Relaxed structures from a DFT study of the Σ39 (752)[-111] symmetric tilt grain boundary in fcc Al

They can include metastable forms and reference structures, such as a clean host or a free molecule. Learned potentials proposed many of the starting structures, and made any amorphous part.

The cleaved cell (Al124), relaxed in r2SCAN:
124
Lattice="6.9189 0 0 0 10.1844 0 0 0 41.8752" pbc="T T F"
Al 2.309 6.318 6.907
Al 6.883 0.432 7.138
Al 4.532 4.773 7.366
Al 2.177 9.002 7.503
Al 6.761 3.121 7.698
Al 4.537 7.473 8.001
Al 2.205 1.567 8.21
Al 6.855 5.919 8.283
Al 4.498 0.013 8.493
Al 2.171 4.265 8.78
Al 6.811 8.604 9.05
Al 4.486 2.716 9.248
Al 2.212 7.031 9.563
Al 6.809 1.157 9.785
Al 4.519 5.458 10.025
Al 2.214 9.758 10.234
Al 6.817 3.906 10.409
Al 4.521 8.208 10.67
Al 2.202 2.32 10.898
Al 6.82 6.627 11.092
Al 4.505 0.747 11.305
Al 2.204 5.054 11.535
Al 6.824 9.369 11.77
Al 4.521 3.491 11.996
Al 2.206 7.809 12.262
Al 6.811 1.942 12.466
Al 4.508 6.247 12.717
Al 2.202 0.37 12.933
Al 6.818 4.687 13.14
Al 4.508 8.999 13.378
Al 2.194 3.123 13.591
Al 6.801 7.425 13.815
Al 4.491 1.544 14.032
Al 2.186 5.856 14.277
Al 6.799 10.174 14.496
Al 4.496 4.3 14.724
Al 2.188 8.608 14.969
Al 6.799 2.73 15.171
Al 4.479 7.051 15.429
Al 2.162 1.174 15.652
Al 6.788 5.489 15.863
Al 4.477 9.795 16.101
Al 2.185 3.922 16.312
Al 6.783 8.228 16.518
Al 4.463 2.322 16.72
Al 2.17 6.655 16.996
Al 6.777 0.774 17.218
Al 4.488 5.106 17.442
Al 2.159 9.404 17.678
Al 6.79 3.523 17.83
Al 4.461 7.864 18.136
Al 2.152 1.966 18.383
Al 6.801 6.303 18.582
Al 4.479 0.346 18.889
Al 2.217 4.685 19.058
Al 6.755 8.958 19.238
Al 4.463 3.071 19.357
Al 2.166 7.485 19.759
Al 6.756 1.595 19.931
Al 4.517 6.042 20.177
Al 2.161 0.027 20.362
Al 6.754 4.331 20.418
Al 1.91 2.694 21.445
Al 4.137 8.528 21.517
Al 6.814 7.073 21.563
Al 4.471 1.212 21.699
Al 2.177 5.538 21.714
Al 4.338 3.923 21.817
Al 6.657 9.776 21.771
Al 2.343 0.061 23.048
Al -0.001 4.365 23.012
Al 4.731 6.188 23.18
Al 0.137 1.659 23.468
Al 2.405 7.535 23.631
Al 4.76 3.027 24.168
Al 0.109 8.957 24.245
Al 2.491 4.676 24.337
Al 4.743 0.321 24.498
Al 0.142 6.305 24.87
Al 2.422 1.947 25.115
Al 4.722 7.856 25.338
Al 0.168 3.537 25.617
Al 2.449 9.408 25.767
Al 4.763 5.121 25.978
Al 0.125 0.79 26.21
Al 2.448 6.658 26.409
Al 4.766 2.321 26.751
Al 0.158 8.229 26.937
Al 2.48 3.921 27.145
Al 4.771 9.793 27.358
Al 0.158 5.481 27.593
Al 2.456 1.156 27.827
Al 4.764 7.04 28.039
Al 0.174 2.735 28.297
Al 2.484 8.617 28.481
Al 4.793 4.311 28.723
Al 0.178 10.175 28.943
Al 2.48 5.871 29.145
Al 4.784 1.547 29.423
Al 0.177 7.422 29.612
Al 2.497 3.103 29.868
Al 4.801 8.988 30.092
Al 0.182 4.679 30.334
Al 2.484 0.365 30.565
Al 4.797 6.248 30.77
Al 0.183 1.938 30.982
Al 2.499 7.825 31.197
Al 4.798 3.523 31.464
Al 0.196 9.376 31.643
Al 2.499 5.075 31.84
Al 4.792 0.771 32.099
Al 0.194 6.647 32.31
Al 2.47 2.32 32.631
Al 4.794 8.22 32.826
Al 0.159 3.884 33.088
Al 2.483 9.813 33.381
Al 4.839 5.531 33.577
Al 0.193 1.182 33.68
Al 2.519 7.089 33.869
Al 4.753 2.74 34.179
Al 0.163 8.619 34.375
Al 2.52 4.391 34.499
Al 4.871 0.055 34.748
Al 0.293 5.936 34.968

The cleaved cell (Al124), relaxed in r2SCAN:
124
Lattice="6.9189 0 0 0 10.1844 0 0 0 41.8752" pbc="T T F"
Al 2.64 7.126 6.62
Al 4.874 5.59 7.087
Al 2.56 9.791 7.234
Al 0.201 3.994 7.484
Al 4.873 8.286 7.726
Al 2.435 2.319 7.831
Al 0.272 6.749 7.992
Al 4.79 0.787 8.313
Al 2.531 5.086 8.512
Al 0.215 9.461 8.7
Al 4.769 3.484 8.897
Al 2.539 7.847 9.278
Al 0.164 1.955 9.39
Al 4.837 6.273 9.732
Al 2.509 0.4 9.932
Al 0.213 4.732 10.13
Al 4.838 9.011 10.411
Al 2.509 3.138 10.575
Al 0.219 7.453 10.782
Al 4.808 1.565 11.018
Al 2.519 5.876 11.257
Al 0.212 0.006 11.466
Al 4.828 4.304 11.691
Al 2.521 8.628 11.966
Al 0.213 2.744 12.118
Al 4.817 7.063 12.432
Al 2.495 1.185 12.623
Al 0.208 5.518 12.855
Al 4.816 9.823 13.101
Al 2.523 3.944 13.285
Al 0.208 8.25 13.492
Al 4.812 2.337 13.674
Al 2.492 6.664 14.012
Al 0.179 0.808 14.214
Al 4.813 5.126 14.441
Al 2.502 9.436 14.671
Al 0.227 3.556 14.814
Al 4.775 7.885 15.112
Al 2.482 1.974 15.335
Al 0.186 6.329 15.587
Al 4.793 0.339 15.983
Al 2.539 4.689 16.122
Al 0.155 8.971 16.194
Al 4.809 3.045 16.266
Al 2.461 7.543 16.768
Al 0.198 1.679 16.939
Al 4.777 6.206 17.238
Al 2.374 0.065 17.387
Al 0.042 4.381 17.414
Al 4.339 3.951 18.606
Al 6.663 9.822 18.647
Al 2.184 5.583 18.719
Al 4.467 1.236 18.764
Al 6.822 7.111 18.882
Al 1.926 2.72 19.043
Al 4.169 8.551 18.962
Al 6.753 4.36 20.006
Al 2.164 0.046 20.074
Al 4.521 6.062 20.25
Al 6.75 1.62 20.505
Al 2.163 7.513 20.683
Al 4.461 3.097 21.072
Al 6.753 8.988 21.186
Al 2.207 4.711 21.382
Al 4.466 0.376 21.567
Al 6.798 6.328 21.855
Al 2.15 1.991 22.067
Al 4.458 7.891 22.304
Al 6.785 3.552 22.604
Al 2.155 9.434 22.761
Al 4.483 5.138 22.975
Al 6.773 0.803 23.204
Al 2.169 6.687 23.418
Al 4.465 2.352 23.7
Al 6.783 8.255 23.905
Al 2.18 3.946 24.122
Al 4.478 9.819 24.343
Al 6.787 5.511 24.575
Al 2.157 1.195 24.802
Al 4.473 7.076 25.018
Al 6.788 2.758 25.269
Al 2.179 8.636 25.466
Al 4.481 4.329 25.699
Al 6.792 0.019 25.938
Al 2.185 5.895 26.139
Al 4.484 1.575 26.384
Al 6.798 7.457 26.599
Al 2.191 3.146 26.835
Al 4.497 9.016 27.061
Al 6.8 4.713 27.28
Al 2.196 0.391 27.521
Al 4.5 6.274 27.742
Al 6.808 1.962 27.979
Al 2.202 7.844 28.198
Al 4.503 3.53 28.421
Al 6.817 9.402 28.642
Al 2.2 5.099 28.854
Al 4.515 0.786 29.098
Al 6.816 6.664 29.309
Al 2.214 2.333 29.548
Al 4.521 8.228 29.794
Al 6.809 3.916 29.983
Al 2.216 9.777 30.251
Al 4.504 5.488 30.446
Al 6.832 1.153 30.681
Al 2.207 7.061 30.907
Al 4.505 2.753 31.144
Al 6.827 8.618 31.355
Al 2.208 4.305 31.526
Al 4.538 0.022 31.807
Al 6.799 5.892 31.988
Al 2.212 1.536 32.286
Al 4.488 7.433 32.525
Al 6.8 3.156 32.636
Al 2.205 9 33.09
Al 4.499 4.743 33.211
Al 6.892 0.416 33.459
Al 2.188 6.254 33.604
Al 4.491 1.986 33.915
Al 6.782 7.835 34.072
Al 2.201 3.539 34.216
Al 4.583 9.444 34.425
Al 6.837 5.139 34.659
Al 6.833 2.501 35.255

The cleaved cell (Al124), relaxed in r2SCAN under constraints:
124
Lattice="6.9189 0 0 0 10.1844 0 0 0 41.8752" pbc="T T F"
Al 2.537 6.348 6.914
Al 0.197 0.464 7.145
Al 4.76 4.804 7.373
Al 2.408 9.033 7.508
Al 0.07 3.151 7.704
Al 4.764 7.502 8.007
Al 2.435 1.597 8.213
Al 0.165 5.951 8.288
Al 4.727 0.043 8.493
Al 2.398 4.295 8.787
Al 0.12 8.633 9.056
Al 4.713 2.743 9.253
Al 2.44 7.06 9.57
Al 0.119 1.185 9.789
Al 4.746 5.486 10.031
Al 2.441 9.785 10.242
Al 0.126 3.933 10.42
Al 4.747 8.234 10.679
Al 2.429 2.346 10.903
Al 0.127 6.654 11.1
Al 4.734 0.771 11.309
Al 2.432 5.081 11.547
Al 0.133 9.394 11.78
Al 4.747 3.517 12.002
Al 2.432 7.834 12.272
Al 0.12 1.965 12.471
Al 4.733 6.272 12.723
Al 2.428 0.392 12.938
Al 0.126 4.711 13.151
Al 4.736 9.023 13.388
Al 2.426 3.148 13.601
Al 0.107 7.448 13.829
Al 4.72 1.565 14.03
Al 2.404 5.887 14.294
Al 0.105 0.014 14.512
Al 4.723 4.327 14.734
Al 2.416 8.634 14.985
Al 0.111 2.752 15.174
Al 4.703 7.068 15.431
Al 2.395 1.182 15.65
Al 0.102 5.503 15.88
Al 4.714 9.809 16.107
Al 2.427 3.939 16.321
Al 0.103 8.24 16.531
Al 4.712 2.326 16.709
Al 2.4 6.665 17.05
Al 0.084 0.797 17.243
Al 4.724 5.13 17.473
Al 2.406 9.418 17.701
Al 0.129 3.544 17.846
Al 4.688 7.871 18.143
Al 2.393 1.964 18.364
Al 0.106 6.316 18.613
Al 4.712 0.337 18.956
Al 2.459 4.681 19.114
Al 0.078 8.963 19.217
Al 4.729 3.038 19.288
Al 2.376 7.524 19.829
Al 0.106 1.649 19.972
Al 4.703 6.16 20.265
Al 2.33 0.06 20.402
Al 0.001 4.356 20.441
Al 4.362 3.901 21.661
Al 2.187 5.514 21.735
Al 6.673 9.776 21.687
Al 4.474 1.194 21.753
Al 6.839 7.068 21.817
Al 4.162 8.523 21.919
Al 1.92 2.665 21.963
Al 6.783 4.325 23.032
Al 2.184 0.016 23.084
Al 4.553 6.048 23.251
Al 6.786 1.587 23.509
Al 2.189 7.47 23.672
Al 4.501 3.051 24.106
Al 6.783 8.941 24.201
Al 2.25 4.67 24.385
Al 4.507 0.33 24.554
Al 6.83 6.289 24.865
Al 2.183 1.951 25.068
Al 4.49 7.85 25.306
Al 6.824 3.512 25.617
Al 2.189 9.396 25.76
Al 4.519 5.102 25.995
Al 6.804 0.769 26.218
Al 2.202 6.647 26.427
Al 4.5 2.309 26.721
Al 6.813 8.219 26.916
Al 2.216 3.912 27.139
Al 4.507 9.788 27.354
Al 6.815 5.477 27.588
Al 2.19 1.161 27.808
Al 4.499 7.044 28.032
Al 6.82 2.726 28.283
Al 2.208 8.613 28.469
Al 4.526 4.301 28.724
Al 6.828 10.167 28.941
Al 2.216 5.861 29.147
Al 4.518 1.541 29.409
Al 6.829 7.415 29.606
Al 2.227 3.094 29.865
Al 4.533 8.979 30.088
Al 6.833 4.666 30.328
Al 2.215 0.356 30.553
Al 4.529 6.239 30.764
Al 6.83 1.928 30.972
Al 2.231 7.818 31.189
Al 4.531 3.512 31.456
Al 6.847 9.367 31.636
Al 2.232 5.066 31.838
Al 4.523 0.759 32.09
Al 6.844 6.635 32.302
Al 2.201 2.31 32.62
Al 4.525 8.209 32.82
Al 6.807 3.871 33.084
Al 2.214 9.802 33.375
Al 4.571 5.521 33.575
Al 6.843 1.172 33.67
Al 2.253 7.078 33.864
Al 4.484 2.725 34.171
Al 6.815 8.605 34.367
Al 2.25 4.375 34.495
Al 4.601 0.039 34.74
Al 0.024 5.922 34.961

The cleaved cell (Al124), relaxed in r2SCAN under constraints:
124
Lattice="6.9189 0 0 0 10.1844 0 0 0 41.8752" pbc="T T F"
Al 2.529 7.133 6.628
Al 4.763 5.594 7.092
Al 2.453 9.8 7.242
Al 0.09 3.998 7.496
Al 4.767 8.295 7.725
Al 2.327 2.328 7.846
Al 0.162 6.754 8.002
Al 4.686 0.798 8.319
Al 2.422 5.094 8.524
Al 0.108 9.469 8.713
Al 4.661 3.494 8.913
Al 2.43 7.855 9.284
Al 0.058 1.963 9.413
Al 4.728 6.277 9.733
Al 2.403 0.409 9.939
Al 0.105 4.735 10.141
Al 4.733 9.022 10.404
Al 2.403 3.147 10.592
Al 0.111 7.46 10.793
Al 4.705 1.578 11.03
Al 2.404 5.887 11.273
Al 0.105 0.014 11.491
Al 4.723 4.327 11.713
Al 2.416 8.634 11.964
Al 0.111 2.752 12.152
Al 4.703 7.068 12.41
Al 2.395 1.182 12.628
Al 0.102 5.503 12.858
Al 4.714 9.809 13.086
Al 2.427 3.939 13.299
Al 0.103 8.24 13.51
Al 4.712 2.326 13.687
Al 2.4 6.665 14.028
Al 0.084 0.797 14.222
Al 4.724 5.13 14.452
Al 2.406 9.418 14.68
Al 0.129 3.544 14.824
Al 4.688 7.871 15.122
Al 2.393 1.964 15.342
Al 0.106 6.316 15.592
Al 4.712 0.337 15.934
Al 2.459 4.681 16.093
Al 0.078 8.963 16.195
Al 4.729 3.038 16.267
Al 2.376 7.524 16.808
Al 0.106 1.649 16.951
Al 4.703 6.16 17.243
Al 2.33 0.06 17.38
Al 0.001 4.356 17.419
Al 4.362 3.901 18.639
Al 4.474 1.194 18.732
Al 2.187 5.514 18.713
Al 6.673 9.776 18.665
Al 6.839 7.068 18.796
Al 1.92 2.665 18.942
Al 4.162 8.523 18.898
Al 6.783 4.325 20.01
Al 2.184 0.016 20.063
Al 4.553 6.048 20.229
Al 6.786 1.587 20.487
Al 2.189 7.47 20.651
Al 4.501 3.051 21.084
Al 6.783 8.941 21.179
Al 2.25 4.67 21.364
Al 4.507 0.33 21.532
Al 6.83 6.289 21.844
Al 2.183 1.951 22.047
Al 4.49 7.85 22.284
Al 6.824 3.512 22.596
Al 2.189 9.396 22.739
Al 4.519 5.102 22.974
Al 6.804 0.769 23.196
Al 2.202 6.647 23.406
Al 4.5 2.309 23.7
Al 6.813 8.219 23.895
Al 2.216 3.912 24.118
Al 4.507 9.788 24.332
Al 6.815 5.477 24.566
Al 2.19 1.161 24.787
Al 4.499 7.044 25.011
Al 6.82 2.726 25.261
Al 2.208 8.613 25.447
Al 4.512 4.296 25.693
Al 6.821 10.172 25.928
Al 2.214 5.866 26.129
Al 4.515 1.543 26.378
Al 6.827 7.427 26.587
Al 2.221 3.114 26.826
Al 4.525 8.986 27.051
Al 6.83 4.683 27.272
Al 2.224 0.361 27.51
Al 4.528 6.244 27.732
Al 6.838 1.931 27.97
Al 2.23 7.815 28.185
Al 4.531 3.5 28.414
Al 6.845 9.372 28.632
Al 2.228 5.07 28.844
Al 4.543 0.756 29.091
Al 6.844 6.635 29.299
Al 2.241 2.304 29.539
Al 4.549 8.199 29.785
Al 6.837 3.887 29.974
Al 2.243 9.747 30.241
Al 4.531 5.461 30.436
Al 6.859 1.125 30.672
Al 2.234 7.033 30.896
Al 4.532 2.725 31.136
Al 6.853 8.59 31.345
Al 2.235 4.277 31.516
Al 4.565 10.177 31.799
Al 6.826 5.865 31.979
Al 2.237 1.507 32.277
Al 4.514 7.405 32.516
Al 6.827 3.128 32.627
Al 2.231 8.972 33.081
Al 4.524 4.714 33.201
Al 6.917 0.388 33.451
Al 2.214 6.226 33.594
Al 4.516 1.959 33.907
Al 6.807 7.807 34.062
Al 2.226 3.512 34.207
Al 4.609 9.416 34.417
Al 6.862 5.112 34.651
Al 6.857 2.474 35.247
